Relaxed structures from a DFT study of interstitial H in amorphous Ga-Zn oxide (Ga:Zn = 1:2)

They can include metastable forms and reference structures, such as a clean host or a free molecule. Learned potentials proposed many of the starting structures, and made any amorphous part.

A periodic cell (Ga24HO84Zn48, charge +1), relaxed in r2SCAN:
157
Lattice="12.67 0 0 0 12.67 0 0 0 12.67" pbc="T T T"
O 2.009 1.917 0.032
Ga 0.528 9.153 0.101
Zn 3.433 10.658 0.095
O 6.76 11.69 0.133
O 6.732 7.928 0.362
O 11.802 10.326 0.532
Zn 5.827 0.594 0.673
O 4.085 12.328 0.819
Zn 7.168 6.141 0.902
Zn 6.926 9.933 0.939
Zn 10.202 9.288 0.984
Ga 10.087 0.673 1.147
O 11.937 0.928 1.088
Zn 8.839 3.805 1.055
Zn 1.04 6.085 1.254
Ga 10.322 6.269 1.272
Zn 4.31 5.689 1.474
O 1.114 8.043 1.535
O 8.979 2.036 1.675
O 3.017 10.127 1.939
Zn 12.094 11.725 1.867
O 8.776 5.581 2.091
O 2.631 5.471 2.233
O 11.931 5.82 2.153
O 6.141 1.176 2.48
O 5.88 6.19 2.497
O 10.393 8.015 2.531
Zn 4.457 11.272 2.511
O 10.169 12.034 2.462
O 5.998 9.96 2.643
Ga 2.223 8.84 2.862
Ga 7.717 1.837 3.035
Zn 5.637 8.046 3.142
Zn 12.185 7.599 3.321
O 0.604 11.48 3.27
Zn 7.353 5.371 3.496
H 9.739 3.93 3.717
Zn 12.11 4.707 3.735
O 3.737 8.124 3.735
Zn 4.796 1.611 3.769
O 7.458 3.469 3.813
Ga 2.761 4.607 3.8
Zn 1.954 12.614 3.807
O 3.828 12.503 3.873
Zn 9.232 8.016 3.989
O 3.648 3.063 4.077
O 0.835 8.799 4.118
Zn 6.933 10.193 4.314
Ga 9.97 11.998 4.287
O 8.547 0.937 4.407
O 10.464 3.809 4.354
O 7.347 8.21 4.447
O 1.084 4.049 4.495
Ga 0.092 10.416 4.684
O 10.939 10.352 4.744
O 12.195 6.355 4.971
O 8.517 11.035 5.049
O 1.319 0.974 5.285
Zn 10.022 2.03 5.312
O 3.051 5.686 5.327
O 8.089 5.66 5.3
Zn 2.214 2.591 5.411
Ga 3.695 7.47 5.427
O 10.887 0.387 5.522
Zn 7.3 0.21 5.705
O 5.552 1.204 5.688
Zn 7.398 3.659 5.711
O 5.822 10.958 5.707
Zn 4.325 12.161 5.72
Zn 9.81 4.989 5.94
Zn 1.093 5.564 5.855
O 5.414 6.921 5.888
O 9.738 8.073 5.871
Ga 7.248 7.173 6.079
Ga 9.563 9.907 6.158
O 1.003 10.947 6.186
Zn 11.522 7.45 6.423
O 9.124 3.163 6.639
Zn 4.75 5.238 6.633
O 2.7 8.117 6.779
Ga 1.444 12.662 6.819
O 5.967 3.78 6.924
Ga 4.89 2.167 7.125
O 3.173 2.809 7.076
O 3.244 12.52 7.239
O 10.702 5.795 7.442
O 7.956 9.539 7.387
Zn 1.606 9.561 7.366
Ga 6.542 10.751 7.379
Zn 11.148 12.498 7.355
O 10.488 10.65 7.586
O 7.458 12.374 7.553
O 12.606 8.439 7.669
O 1.02 5.214 7.778
O 7.541 6.691 7.855
O 0.212 0.32 8.132
Zn 2.286 6.868 8.146
O 3.774 5.585 8.209
Ga 9.741 2.766 8.37
Zn 2.606 3.974 8.441
O 11.537 3.163 8.46
Ga 12.005 4.931 8.491
O 9.935 0.937 8.609
Zn 9.361 6.585 8.584
Ga 11.502 9.504 8.649
O 5.324 10.576 8.679
O 5.652 1.964 8.79
Zn 6.733 3.611 8.819
Zn 3.695 11.635 8.901
Ga 8.418 0.015 9.066
Ga 8.618 9.496 9.125
O 2.25 10.277 9.095
O 10.108 8.345 9.264
Zn 12.369 1.574 9.497
O 8.565 3.578 9.49
Ga 6.814 6.668 9.587
O 5.948 4.914 10.002
O 5.163 7.336 10.043
O 8.884 11.101 9.981
Ga 4.094 5.725 10.087
O 11.814 5.708 10.144
O 2.501 7.074 10.084
O 7.333 8.698 10.144
Zn 5.499 9.387 10.098
O 11.948 10.336 10.15
Zn 1.01 11.233 10.245
O 3.018 4.166 10.304
Ga 5.628 1.007 10.353
O 8.499 6.387 10.398
O 4.074 0.025 10.468
O 7.378 0.44 10.518
Zn 2.668 8.956 10.532
Zn 0.965 6.376 10.93
Zn 10.964 7.423 10.89
O 0.083 0.069 11.017
O 12.571 2.711 11.091
Zn 8.735 4.628 11.131
Zn 11.199 11.488 11.461
O 0 7.879 11.613
O 4.329 9.312 11.645
Zn 1.985 3.566 11.743
Zn 11.808 4.353 11.691
Ga 8.219 11.659 11.727
Zn 5.679 3.942 11.775
Zn 8.287 8.124 11.781
O 5.312 2.027 11.932
O 1.753 10.179 11.859
Zn 3.44 0.869 12.103
Zn 5.07 7.58 12.076
O 9.776 12.584 12.18
Ga 0.305 1.353 12.317
O 0.902 5.051 12.346
O 4.56 5.675 12.272
O 7.364 4.46 12.609
O 10.192 4.702 12.606
O 10.007 7.516 12.597
O 8.686 9.936 12.645

A periodic cell (Ga24HO84Zn48, charge +1), relaxed in HSE06:
157
Lattice="12.67 0 0 0 12.67 0 0 0 12.67" pbc="T T T"
O 2.014 1.919 0.025
Ga 0.527 9.149 0.101
Zn 3.442 10.638 0.089
O 6.774 11.691 0.141
O 6.734 7.922 0.356
O 11.809 10.319 0.548
Zn 5.831 0.59 0.678
O 4.091 12.314 0.81
Zn 7.163 6.135 0.905
Zn 6.931 9.935 0.947
Zn 8.84 3.801 1.037
Zn 10.207 9.277 0.987
O 11.942 0.935 1.085
Ga 10.095 0.684 1.159
Zn 1.036 6.075 1.259
Ga 10.313 6.263 1.272
Zn 4.311 5.673 1.48
O 1.118 8.037 1.524
O 8.985 2.041 1.688
O 3.053 10.082 1.925
Zn 12.098 11.735 1.877
O 8.773 5.572 2.085
O 11.922 5.818 2.149
O 2.629 5.445 2.226
O 6.143 1.197 2.475
O 5.88 6.188 2.496
O 10.376 8.007 2.541
Zn 4.447 11.265 2.511
O 10.186 12.058 2.476
O 6.009 9.954 2.655
Ga 2.221 8.828 2.851
Ga 7.718 1.836 3.039
Zn 5.625 8.045 3.148
Zn 12.172 7.597 3.322
O 0.637 11.473 3.253
Zn 7.353 5.353 3.488
H 9.732 3.94 3.716
Zn 12.098 4.705 3.731
O 3.724 8.106 3.736
Zn 4.792 1.604 3.767
O 7.446 3.46 3.821
Ga 2.737 4.584 3.79
Zn 1.946 12.648 3.809
O 3.823 12.496 3.873
Zn 9.228 8.013 4.014
O 3.619 3.044 4.057
O 0.832 8.803 4.096
O 10.452 3.814 4.349
Zn 6.944 10.184 4.326
Ga 9.983 11.997 4.296
O 8.531 0.933 4.413
O 1.067 4.037 4.49
O 7.337 8.202 4.471
Ga 0.115 10.424 4.672
O 10.968 10.373 4.753
O 12.194 6.352 4.97
O 8.543 11.017 5.039
O 1.314 0.977 5.297
Zn 10.007 2.035 5.299
O 3.033 5.666 5.312
O 8.085 5.657 5.297
Zn 2.211 2.591 5.422
Ga 3.672 7.446 5.42
O 10.879 0.401 5.522
Zn 7.279 0.198 5.704
O 5.54 1.215 5.691
Zn 7.4 3.654 5.718
O 5.864 11.007 5.71
Zn 4.328 12.168 5.719
Zn 9.806 4.987 5.945
Zn 1.082 5.542 5.852
O 5.386 6.892 5.878
O 9.771 8.095 5.874
Ga 7.207 7.142 6.068
Ga 9.584 9.918 6.167
O 1.03 10.945 6.172
Zn 11.539 7.455 6.427
O 9.128 3.166 6.642
Zn 4.716 5.209 6.622
O 2.683 8.097 6.768
Ga 1.446 12.656 6.821
O 5.964 3.777 6.923
Ga 4.889 2.168 7.132
O 3.181 2.822 7.078
O 3.243 12.524 7.236
O 10.699 5.799 7.443
Zn 1.61 9.558 7.364
O 7.978 9.572 7.402
Ga 6.562 10.768 7.387
Zn 11.146 12.515 7.354
O 10.506 10.661 7.588
O 7.466 12.39 7.564
O 12.603 8.455 7.681
O 1.008 5.21 7.777
O 7.53 6.718 7.843
O 0.215 0.332 8.123
O 3.769 5.579 8.21
Zn 2.288 6.859 8.15
Ga 9.738 2.768 8.373
Zn 2.599 3.977 8.45
O 11.527 3.173 8.474
Ga 11.996 4.936 8.492
O 9.93 0.944 8.616
Zn 9.354 6.624 8.559
Ga 11.501 9.516 8.657
O 5.321 10.563 8.654
O 5.649 1.961 8.791
Zn 6.726 3.606 8.82
Zn 3.702 11.634 8.896
Ga 8.419 0.023 9.078
Ga 8.623 9.51 9.136
O 2.25 10.283 9.094
O 10.109 8.36 9.27
Zn 12.365 1.572 9.503
O 8.559 3.565 9.489
Ga 6.818 6.663 9.578
O 5.949 4.917 9.996
O 5.171 7.328 10.033
O 8.877 11.111 9.992
Ga 4.098 5.722 10.08
O 11.816 5.709 10.141
O 2.506 7.072 10.085
O 7.34 8.7 10.141
Zn 5.508 9.379 10.075
O 11.939 10.348 10.155
O 3.027 4.167 10.31
Zn 1.005 11.22 10.26
Ga 5.627 1.009 10.354
O 8.501 6.388 10.375
O 4.076 0.035 10.459
O 7.374 0.44 10.522
Zn 2.67 8.958 10.525
Zn 0.96 6.389 10.93
Zn 10.96 7.414 10.894
O 0.089 0.074 11.026
O 12.576 2.71 11.098
Zn 8.727 4.636 11.12
Zn 11.212 11.498 11.484
O 12.664 7.89 11.606
O 4.333 9.308 11.619
Zn 1.982 3.575 11.747
Zn 11.812 4.356 11.688
Ga 8.228 11.664 11.739
Zn 5.677 3.946 11.775
Zn 8.283 8.138 11.785
O 5.315 2.025 11.931
O 1.752 10.169 11.864
Zn 3.455 0.873 12.11
Zn 5.08 7.58 12.059
O 9.777 12.588 12.199
Ga 0.312 1.358 12.319
O 0.901 5.06 12.34
O 4.57 5.676 12.281
O 7.366 4.459 12.599
O 10.192 4.702 12.599
O 10.001 7.508 12.601
O 8.692 9.94 12.656

A periodic cell (Ga24O84Zn48), relaxed in r2SCAN:
156
Lattice="12.67 0 0 0 12.67 0 0 0 12.67" pbc="T T T"
O 2.009 1.929 0.035
O 8.693 9.93 0.007
Ga 0.539 9.151 0.092
Zn 3.43 10.662 0.111
O 6.728 11.651 0.101
O 6.727 7.932 0.358
O 11.817 10.325 0.546
Zn 5.847 0.579 0.685
O 4.089 12.336 0.823
Zn 7.177 6.152 0.918
Zn 10.218 9.285 1.003
Zn 6.922 9.921 0.958
O 11.923 0.942 1.084
Zn 8.881 3.84 1.12
Ga 10.071 0.69 1.158
Zn 1.061 6.068 1.281
Ga 10.351 6.278 1.304
Zn 4.352 5.69 1.5
O 1.182 8.037 1.49
O 8.93 2.038 1.643
Zn 12.086 11.742 1.874
O 3.012 10.173 1.965
O 8.768 5.63 2.082
O 2.663 5.442 2.226
O 11.963 5.834 2.182
O 6.181 1.072 2.511
O 5.909 6.194 2.518
O 10.408 8.017 2.548
Zn 4.48 11.294 2.526
O 10.167 12.055 2.474
O 6.007 9.965 2.667
Ga 2.235 8.847 2.849
Ga 7.718 1.866 3.05
Zn 5.662 8.041 3.178
O 0.588 11.535 3.288
Zn 12.195 7.571 3.359
Zn 7.411 5.308 3.503
O 3.739 8.116 3.728
Zn 4.865 1.626 3.792
O 7.159 3.424 3.825
Ga 2.785 4.587 3.801
Zn 12.049 4.649 3.776
Zn 1.984 12.614 3.824
O 3.852 12.517 3.895
Zn 9.236 8.006 4
O 3.656 3.03 4.082
O 0.825 8.838 4.075
Ga 9.947 12.041 4.304
O 8.601 0.988 4.398
O 10.526 3.803 4.436
Zn 6.914 10.213 4.36
O 1.113 4.05 4.487
O 7.359 8.218 4.464
Ga 0.071 10.44 4.675
O 10.915 10.377 4.738
O 12.247 6.387 4.99
O 8.489 11.079 5.086
Zn 10.218 2.121 5.205
O 1.319 0.965 5.303
O 8.091 5.636 5.316
O 3.082 5.675 5.326
Zn 2.21 2.587 5.413
Ga 3.7 7.47 5.426
O 10.872 0.394 5.558
O 5.594 1.163 5.729
Zn 7.435 3.639 5.715
Zn 4.366 12.136 5.732
Zn 7.436 0.369 5.784
Zn 1.109 5.545 5.844
O 5.709 10.774 5.764
Zn 9.87 4.902 5.855
O 5.416 6.93 5.899
O 9.745 8.091 5.88
Ga 7.254 7.147 6.076
Ga 9.559 9.924 6.161
O 0.985 10.938 6.191
Zn 11.512 7.429 6.439
Zn 4.759 5.233 6.622
O 9.069 3.064 6.654
O 2.684 8.103 6.77
Ga 1.452 12.648 6.83
O 5.969 3.778 6.93
Ga 4.907 2.166 7.134
O 3.18 2.786 7.082
O 3.252 12.496 7.242
O 10.681 5.765 7.425
Zn 1.596 9.551 7.363
O 7.963 9.553 7.404
Ga 6.537 10.751 7.383
Zn 11.152 12.502 7.372
O 10.495 10.649 7.591
O 7.467 12.375 7.564
O 12.604 8.425 7.69
O 1.018 5.195 7.776
O 7.535 6.704 7.867
Zn 2.275 6.853 8.141
O 0.227 0.3 8.156
O 3.776 5.581 8.204
Ga 9.723 2.744 8.356
Zn 2.611 3.967 8.434
O 11.524 3.149 8.463
Ga 11.991 4.917 8.474
Zn 9.358 6.558 8.569
O 9.958 0.919 8.666
Ga 11.498 9.497 8.657
O 5.666 1.967 8.803
Zn 6.752 3.618 8.814
O 5.38 10.632 8.756
Zn 3.708 11.634 8.911
Ga 8.43 0.001 9.087
Ga 8.618 9.481 9.134
O 2.256 10.275 9.092
O 10.107 8.332 9.265
Zn 12.341 1.569 9.501
O 8.574 3.566 9.512
Ga 6.824 6.671 9.603
O 5.955 4.914 10.009
O 8.883 11.083 9.999
Ga 4.102 5.721 10.079
O 11.82 5.699 10.134
O 2.504 7.074 10.079
O 5.166 7.337 10.05
Zn 5.517 9.397 10.138
O 11.944 10.353 10.146
O 7.343 8.685 10.168
Zn 1.008 11.243 10.23
O 3.022 4.165 10.301
Ga 5.636 1.006 10.363
O 8.515 6.373 10.403
O 4.066 0.047 10.472
O 7.384 0.434 10.532
Zn 2.669 8.957 10.532
Zn 0.963 6.384 10.929
Zn 10.956 7.401 10.889
O 0.082 0.071 11.03
O 12.571 2.715 11.092
Zn 8.741 4.615 11.156
Zn 11.203 11.491 11.475
O 12.668 7.901 11.58
Zn 1.988 3.578 11.744
Zn 11.812 4.359 11.693
O 4.32 9.304 11.663
Ga 8.219 11.64 11.741
Zn 5.703 3.946 11.79
Zn 8.302 8.117 11.804
O 5.329 2.026 11.948
O 1.757 10.192 11.854
Zn 3.45 0.884 12.117
Zn 5.059 7.566 12.085
O 9.77 12.571 12.198
Ga 0.303 1.363 12.321
O 0.906 5.062 12.347
O 4.564 5.664 12.284
O 7.382 4.46 12.633
O 10.212 4.712 12.63
O 10.028 7.516 12.611

A periodic cell (Ga24HO84Zn48, charge -1), relaxed in r2SCAN:
157
Lattice="12.67 0 0 0 12.67 0 0 0 12.67" pbc="T T T"
O 2.02 1.965 0.008
Ga 0.503 9.115 0.029
O 8.644 9.936 0.067
Zn 3.383 10.652 0.134
O 6.695 11.663 0.136
O 6.677 7.923 0.378
O 11.802 10.282 0.554
Zn 5.814 0.6 0.703
O 4.057 12.338 0.829
Zn 7.131 6.123 0.908
O 11.951 0.786 1.048
Zn 10.186 9.29 1.037
Zn 6.872 9.923 0.998
Zn 8.881 3.815 1.078
Ga 10.098 0.669 1.211
Zn 0.984 6.038 1.3
Ga 10.302 6.295 1.321
O 1.263 8.01 1.356
Zn 4.314 5.697 1.555
O 8.956 2.031 1.669
H 12.329 3.2 1.821
Zn 12.105 11.663 1.911
O 2.989 10.176 1.992
O 8.734 5.591 2.064
O 2.607 5.401 2.213
O 11.902 5.907 2.193
O 6.168 1.17 2.494
O 5.902 6.178 2.536
Zn 4.453 11.298 2.543
O 10.193 12.023 2.515
O 10.313 8.046 2.581
O 5.97 9.963 2.708
Ga 2.193 8.796 2.789
Ga 7.737 1.868 3.081
Zn 12.066 3.863 3.2
Zn 5.639 8.022 3.222
O 0.636 11.46 3.302
Zn 12.079 7.451 3.439
Zn 7.409 5.29 3.5
O 3.689 8.057 3.685
Zn 4.887 1.666 3.827
Ga 2.682 4.556 3.792
Zn 2.002 12.571 3.849
O 7.221 3.421 3.901
O 3.879 12.547 3.916
O 0.773 8.732 4.019
O 3.661 3.065 4.118
Zn 9.2 8.133 4.067
Ga 9.912 12.006 4.343
O 8.604 0.924 4.384
Zn 6.872 10.244 4.404
O 10.643 3.75 4.492
O 1.025 3.955 4.45
O 7.309 8.212 4.504
Ga 0.096 10.361 4.676
O 10.954 10.353 4.794
O 11.972 6.395 5.119
O 8.525 10.941 5.053
Zn 10.215 2.106 5.231
O 1.315 0.94 5.307
O 2.896 5.665 5.314
O 8.211 5.659 5.302
Zn 2.201 2.564 5.414
Ga 3.615 7.411 5.386
Zn 10.242 5.316 5.473
O 10.839 0.364 5.605
O 5.626 1.203 5.771
Zn 7.573 3.795 5.786
Zn 0.844 5.393 5.752
O 5.354 6.796 5.76
O 5.658 10.712 5.822
Zn 4.435 12.172 5.751
O 9.743 8.092 5.946
Ga 7.176 7.085 6.042
Zn 7.603 0.885 6.055
Ga 9.567 9.92 6.224
O 1.043 10.902 6.165
Zn 4.628 5.148 6.546
Zn 11.513 7.531 6.599
O 8.788 2.554 6.7
O 2.7 8.118 6.764
Ga 1.463 12.62 6.831
O 5.983 3.827 6.913
Ga 4.912 2.219 7.14
O 3.19 2.846 7.066
O 3.268 12.527 7.238
O 10.626 5.751 7.428
Zn 1.651 9.572 7.394
Ga 6.585 10.826 7.376
Zn 11.174 12.47 7.398
O 7.978 9.598 7.457
O 10.535 10.627 7.641
O 7.565 12.408 7.579
O 0.923 5.163 7.73
O 7.445 6.731 7.843
O 12.666 8.436 7.816
O 3.699 5.602 8.138
Zn 2.143 6.835 8.063
O 0.25 0.268 8.17
Ga 9.67 2.655 8.34
O 11.46 3.1 8.39
Zn 2.525 3.993 8.414
Ga 11.901 4.874 8.469
Zn 9.284 6.545 8.502
O 10.032 0.869 8.802
O 5.67 1.992 8.807
Zn 6.731 3.662 8.801
Ga 11.504 9.492 8.756
O 5.46 10.721 8.797
Zn 3.75 11.667 8.9
O 2.295 10.314 9.1
Ga 8.602 9.466 9.178
Ga 8.466 12.642 9.152
O 10.09 8.318 9.271
Zn 12.251 1.522 9.523
O 8.564 3.584 9.457
Ga 6.783 6.696 9.606
O 5.902 4.946 9.989
Ga 4.05 5.76 9.987
O 2.45 7.09 10.015
O 5.115 7.363 10.038
O 11.778 5.646 10.133
Zn 5.499 9.439 10.145
O 8.863 11.053 10.067
O 7.311 8.668 10.197
O 11.947 10.412 10.193
Zn 1.025 11.28 10.219
O 2.995 4.2 10.273
Ga 5.649 1.029 10.37
O 8.491 6.364 10.354
O 4.078 0.071 10.471
Zn 2.664 8.956 10.516
O 7.392 0.448 10.563
Zn 0.911 6.401 10.886
Zn 10.86 7.299 10.892
O 0.113 0.097 11.039
O 12.499 2.702 11.098
Zn 8.733 4.615 11.122
O 12.583 7.912 11.492
Zn 11.236 11.537 11.548
O 4.304 9.313 11.668
Zn 2.006 3.628 11.762
Zn 5.654 3.982 11.787
Zn 11.81 4.345 11.757
O 1.737 10.179 11.834
Ga 8.204 11.64 11.8
O 5.314 2.048 11.947
Zn 8.253 8.139 11.85
Zn 3.444 0.892 12.108
Zn 5.012 7.558 12.085
O 9.753 12.566 12.244
Ga 0.306 1.396 12.341
O 0.9 5.098 12.313
O 4.559 5.665 12.34
O 7.369 4.447 12.596
O 10.171 4.739 12.594
O 9.968 7.523 12.62

A periodic cell (Ga24HO84Zn48, charge -1), relaxed in HSE06:
157
Lattice="12.67 0 0 0 12.67 0 0 0 12.67" pbc="T T T"
Ga 0.506 9.11 0.037
O 8.651 9.938 0.073
Zn 3.392 10.63 0.132
O 6.711 11.664 0.144
O 6.684 7.916 0.373
O 11.811 10.276 0.568
Zn 5.82 0.595 0.707
O 4.066 12.324 0.82
Zn 7.124 6.114 0.912
O 11.951 0.791 1.036
Zn 10.192 9.281 1.036
Zn 6.88 9.924 1.004
Zn 8.884 3.811 1.061
Ga 10.102 0.676 1.213
Zn 0.984 6.03 1.302
Ga 10.298 6.29 1.314
O 1.268 8.005 1.356
Zn 4.317 5.678 1.571
O 8.962 2.033 1.677
H 12.33 3.195 1.82
Zn 12.108 11.676 1.916
O 3.008 10.147 1.984
O 8.736 5.585 2.054
O 2.607 5.385 2.218
O 11.897 5.919 2.18
O 6.169 1.191 2.489
O 5.905 6.177 2.541
Zn 4.444 11.291 2.544
O 10.206 12.043 2.522
O 10.297 8.048 2.587
O 5.978 9.96 2.712
Ga 2.192 8.789 2.787
Ga 7.739 1.867 3.083
Zn 12.062 3.848 3.217
Zn 5.633 8.022 3.227
O 0.656 11.455 3.289
Zn 12.064 7.456 3.436
Zn 7.422 5.284 3.494
O 3.682 8.051 3.691
Zn 4.88 1.657 3.826
Ga 2.67 4.543 3.792
Zn 1.993 12.597 3.848
O 7.232 3.42 3.901
O 3.873 12.54 3.915
O 0.768 8.74 4.005
O 3.648 3.055 4.108
Zn 9.194 8.155 4.08
Ga 9.919 12.005 4.344
O 8.59 0.916 4.387
Zn 6.868 10.239 4.416
O 10.643 3.748 4.507
O 1.024 3.948 4.462
O 7.299 8.209 4.516
Ga 0.109 10.37 4.666
O 10.973 10.37 4.802
O 8.543 10.919 5.032
O 11.976 6.401 5.119
Zn 10.187 2.107 5.235
O 1.317 0.944 5.314
O 2.891 5.658 5.305
O 8.206 5.663 5.303
Zn 2.204 2.566 5.426
Ga 3.605 7.401 5.384
Zn 10.248 5.32 5.477
O 10.83 0.37 5.601
O 5.617 1.208 5.777
Zn 7.565 3.8 5.784
Zn 0.84 5.392 5.751
O 5.34 6.791 5.761
O 5.666 10.725 5.83
Zn 4.431 12.174 5.751
O 9.758 8.113 5.948
Ga 7.157 7.075 6.035
Zn 7.593 0.886 6.062
Ga 9.576 9.932 6.23
O 1.055 10.904 6.155
Zn 4.619 5.14 6.54
Zn 11.519 7.538 6.597
O 8.777 2.558 6.705
O 2.684 8.107 6.754
Ga 1.461 12.617 6.83
O 5.979 3.826 6.913
Ga 4.913 2.222 7.146
O 3.194 2.845 7.075
O 3.261 12.521 7.236
O 10.628 5.76 7.431
Zn 1.65 9.572 7.39
Ga 6.586 10.828 7.383
Zn 11.167 12.483 7.394
O 7.987 9.617 7.464
O 10.535 10.639 7.644
O 7.561 12.407 7.586
O 0.915 5.161 7.731
O 7.438 6.75 7.834
O 12.655 8.46 7.815
O 3.697 5.596 8.134
Zn 2.152 6.829 8.066
O 0.245 0.287 8.153
Ga 9.661 2.655 8.343
O 11.444 3.11 8.396
Zn 2.52 3.995 8.417
Ga 11.895 4.878 8.469
Zn 9.28 6.574 8.485
O 10.016 0.874 8.8
O 5.67 1.989 8.807
Zn 6.726 3.656 8.803
Ga 11.496 9.506 8.757
O 5.452 10.709 8.788
Zn 3.749 11.665 8.899
O 2.291 10.314 9.1
Ga 8.601 9.473 9.181
Ga 8.458 12.642 9.158
O 10.089 8.33 9.275
Zn 12.25 1.523 9.521
O 8.556 3.572 9.458
Ga 6.788 6.691 9.597
O 5.902 4.947 9.984
Ga 4.056 5.755 9.973
O 2.456 7.084 10.014
O 5.123 7.351 10.033
O 11.784 5.648 10.13
Zn 5.508 9.427 10.135
O 8.849 11.056 10.071
O 7.317 8.664 10.193
O 11.935 10.414 10.199
Zn 1.018 11.258 10.239
O 3.002 4.205 10.274
O 8.49 6.363 10.334
Ga 5.646 1.031 10.37
O 4.075 0.084 10.461
Zn 2.666 8.954 10.511
O 7.384 0.444 10.563
Zn 0.912 6.406 10.887
Zn 10.87 7.302 10.892
O 0.119 0.096 11.04
O 12.5 2.697 11.097
Zn 8.729 4.621 11.114
O 12.588 7.915 11.497
Zn 11.249 11.542 11.566
O 4.306 9.302 11.651
Zn 2.011 3.635 11.764
Zn 5.656 3.984 11.79
Zn 11.818 4.345 11.752
O 1.738 10.167 11.839
Ga 8.211 11.641 11.806
O 5.317 2.045 11.946
Zn 8.252 8.15 11.853
Zn 3.459 0.894 12.116
Zn 5.025 7.55 12.075
Ga 0.311 1.397 12.334
O 0.904 5.1 12.309
O 9.752 12.566 12.255
O 4.578 5.661 12.363
O 7.373 4.443 12.588
O 10.174 4.737 12.584
O 9.967 7.517 12.617
O 2.022 1.964 12.665

A periodic cell (Ga24HO84Zn48, charge +1), relaxed in r2SCAN:
157
Lattice="12.67 0 0 0 12.67 0 0 0 12.67" pbc="T T T"
Ga 0.492 9.12 0.079
O 8.648 9.918 0.061
Zn 3.411 10.641 0.135
O 6.753 11.7 0.181
O 6.708 7.87 0.485
O 11.787 10.294 0.563
Zn 5.818 0.616 0.684
O 4.071 12.333 0.828
Zn 8.827 3.724 1.009
Zn 10.191 9.256 1.021
Zn 6.925 9.963 1.044
O 11.947 0.908 1.107
Zn 7.06 6.065 1.085
Ga 10.095 0.641 1.184
Zn 0.951 6.112 1.188
Zn 4.034 5.726 1.268
Ga 10.344 6.246 1.283
O 1.124 8.043 1.522
O 8.945 1.988 1.657
Zn 12.098 11.698 1.903
O 2.99 10.164 1.993
O 8.77 5.509 2.142
O 2.487 5.455 2.218
O 11.924 5.769 2.183
O 5.601 6.075 2.429
O 6.123 1.254 2.465
Zn 4.455 11.296 2.537
O 10.188 12.008 2.494
O 10.366 7.946 2.558
O 5.962 9.957 2.703
Ga 2.209 8.826 2.866
Ga 7.725 1.831 3.066
H 8.68 5.392 3.11
Zn 5.638 7.987 3.189
O 0.637 11.461 3.288
Zn 12.153 7.544 3.367
Zn 5.809 4.488 3.462
Zn 12.095 4.477 3.629
O 3.719 8.091 3.724
Zn 4.828 1.623 3.841
O 4.192 3.484 3.823
O 7.332 3.477 3.809
Ga 2.773 4.643 3.795
Zn 1.99 12.572 3.837
O 3.864 12.569 3.917
Zn 9.214 8.055 4.045
O 0.816 8.747 4.131
Ga 9.916 11.994 4.321
O 8.606 0.929 4.377
O 1.152 3.946 4.438
O 7.316 8.192 4.438
Zn 6.892 10.222 4.389
O 10.618 3.764 4.521
Ga 0.111 10.396 4.698
O 10.976 10.359 4.77
O 12.074 6.296 5.003
O 8.542 10.927 5.042
Zn 10.226 2.087 5.214
O 1.354 0.962 5.312
O 2.903 5.722 5.322
O 8.336 5.692 5.257
Ga 3.69 7.436 5.416
O 10.873 0.359 5.559
Zn 1.973 2.649 5.623
Zn 10.207 5.296 5.594
O 5.627 1.213 5.719
Zn 7.684 3.897 5.693
O 5.406 6.685 5.651
Zn 0.997 5.538 5.819
O 5.686 10.714 5.809
Zn 4.455 12.156 5.759
O 9.826 8.094 5.897
Ga 7.227 7.021 5.951
Zn 7.62 0.925 6.057
Ga 9.604 9.915 6.206
O 1.119 10.922 6.153
Zn 11.591 7.517 6.494
O 8.813 2.59 6.669
Zn 4.732 5.168 6.668
O 2.823 8.139 6.823
Ga 1.503 12.621 6.845
O 3.275 3.002 6.941
O 6.077 3.81 6.856
Ga 4.957 2.229 7.099
O 3.311 12.607 7.245
O 10.714 5.814 7.426
Zn 1.705 9.575 7.379
Ga 6.638 10.835 7.353
Zn 11.195 12.475 7.355
O 8.042 9.62 7.462
O 10.605 10.624 7.611
O 7.598 12.432 7.564
O 0.984 5.17 7.746
O 0.053 8.419 7.741
O 7.463 6.738 7.787
O 0.262 0.288 8.143
Zn 2.229 6.877 8.126
O 3.759 5.629 8.203
Ga 9.695 2.672 8.315
O 11.485 3.125 8.352
Zn 2.592 4.016 8.421
Zn 9.308 6.596 8.45
Ga 11.949 4.888 8.468
Ga 11.555 9.465 8.7
O 10.068 0.884 8.773
O 5.656 2.013 8.784
Zn 6.78 3.65 8.762
O 5.494 10.745 8.763
Zn 3.777 11.672 8.887
O 2.323 10.319 9.104
Ga 8.504 12.649 9.139
Ga 8.647 9.477 9.191
O 10.132 8.316 9.256
Zn 12.217 1.501 9.498
O 8.592 3.564 9.467
Ga 6.806 6.693 9.554
O 5.955 4.934 9.966
O 5.157 7.378 10.019
O 11.791 5.657 10.132
Ga 4.077 5.755 10.089
O 2.461 7.088 10.074
Zn 5.529 9.448 10.09
O 8.941 11.069 10.067
O 7.346 8.686 10.203
O 12.008 10.253 10.223
Ga 5.659 1.024 10.34
O 3.006 4.164 10.269
O 8.517 6.375 10.309
Zn 1.038 11.229 10.25
O 4.093 0.068 10.464
O 7.399 0.426 10.537
Zn 2.724 8.96 10.522
Zn 0.912 6.381 10.895
Zn 10.862 7.337 10.891
O 0.061 0.029 11.022
O 12.484 2.668 11.077
Zn 8.717 4.65 11.102
Zn 11.193 11.443 11.475
O 4.359 9.344 11.65
Zn 1.949 3.543 11.682
Zn 5.714 3.951 11.721
Zn 11.777 4.327 11.684
O 12.547 7.759 11.735
Ga 8.216 11.649 11.787
O 5.34 2.05 11.921
Zn 8.217 8.115 11.87
O 1.754 10.117 11.861
Zn 3.445 0.872 12.097
Zn 5.131 7.618 12.056
O 4.528 5.708 12.152
O 9.786 12.55 12.216
Ga 0.276 1.33 12.306
O 0.883 5.027 12.307
O 7.366 4.498 12.628
O 10.173 4.707 12.641
O 9.922 7.472 12.631
O 1.986 1.909 12.654
